Relaxed structures from a DFT study of the recoil ejection of O from the surface of bare NiO(100)

They can include metastable forms, forms that only their symmetry keeps from distorting, and reference structures, such as a clean host or a free molecule. Many lattices were held, and may come from another functional. Learned potentials proposed many of the starting structures, and made any amorphous part.

A slab (48 Ni and 48 O atoms), relaxed in r2SCAN with the first 32 atoms held:
96
Lattice="11.7369 0 0 0 11.7369 0 0 0 18.1" pbc="T T F"
O 1.479 1.464 2
O 4.413 1.464 2
O 7.348 1.464 2
O 10.282 1.464 2
Ni 0.016 2.931 2.016
Ni 2.951 2.931 2.016
Ni 5.885 2.931 2.016
Ni 8.819 2.931 2.016
O 1.479 4.398 2
O 4.413 4.398 2
O 7.348 4.398 2
O 10.282 4.398 2
Ni 0.016 5.865 2.016
Ni 2.951 5.865 2.016
Ni 5.885 5.865 2.016
Ni 8.819 5.865 2.016
O 1.479 7.332 2
O 4.413 7.332 2
O 7.348 7.332 2
O 10.282 7.332 2
Ni 0.016 8.799 2.016
Ni 2.951 8.799 2.016
Ni 5.885 8.799 2.016
Ni 8.819 8.799 2.016
O 1.479 10.266 2
O 4.413 10.266 2
O 7.348 10.266 2
O 10.282 10.266 2
Ni 0.016 11.733 2.016
Ni 2.951 11.733 2.016
Ni 5.885 11.733 2.016
Ni 8.819 11.733 2.016
Ni 1.464 1.464 4.057
Ni 4.399 1.464 4.057
Ni 7.333 1.464 4.057
Ni 10.267 1.464 4.057
O 2.931 2.931 4.057
O 5.865 2.931 4.057
O 8.799 2.931 4.057
O 11.734 2.931 4.057
Ni 1.464 4.398 4.057
Ni 4.398 4.398 4.057
Ni 7.333 4.398 4.057
Ni 10.267 4.398 4.057
O 2.931 5.865 4.057
O 5.865 5.865 4.057
O 8.8 5.865 4.057
O 11.734 5.865 4.057
Ni 1.464 7.332 4.057
Ni 4.398 7.332 4.057
Ni 7.333 7.332 4.057
Ni 10.267 7.332 4.057
O 2.931 8.799 4.057
O 5.865 8.799 4.057
O 8.8 8.799 4.057
O 11.734 8.799 4.057
Ni 1.464 10.266 4.057
Ni 4.398 10.266 4.057
Ni 7.333 10.266 4.057
Ni 10.267 10.266 4.057
O 2.931 11.733 4.057
O 5.865 11.733 4.057
O 8.8 11.733 4.057
O 11.734 11.733 4.057
O 1.448 1.463 6.116
O 4.383 1.463 6.116
O 7.317 1.464 6.116
O 10.251 1.463 6.117
Ni 2.91 2.93 6.104
Ni 5.844 2.93 6.104
Ni 8.778 2.93 6.104
Ni 11.713 2.93 6.104
O 1.448 4.398 6.117
O 4.382 4.398 6.116
O 7.317 4.398 6.116
O 10.251 4.398 6.116
Ni 2.91 5.865 6.104
Ni 5.844 5.865 6.104
Ni 8.778 5.865 6.104
Ni 11.713 5.865 6.105
O 1.448 7.332 6.117
O 4.382 7.332 6.117
O 7.317 7.332 6.116
O 10.251 7.332 6.117
Ni 2.91 8.799 6.105
Ni 5.844 8.799 6.104
Ni 8.778 8.799 6.104
Ni 11.713 8.799 6.105
O 1.448 10.266 6.117
O 4.382 10.266 6.117
O 7.317 10.266 6.117
O 10.251 10.266 6.117
Ni 2.91 11.733 6.104
Ni 5.844 11.733 6.104
Ni 8.779 11.733 6.105
Ni 11.713 11.733 6.105
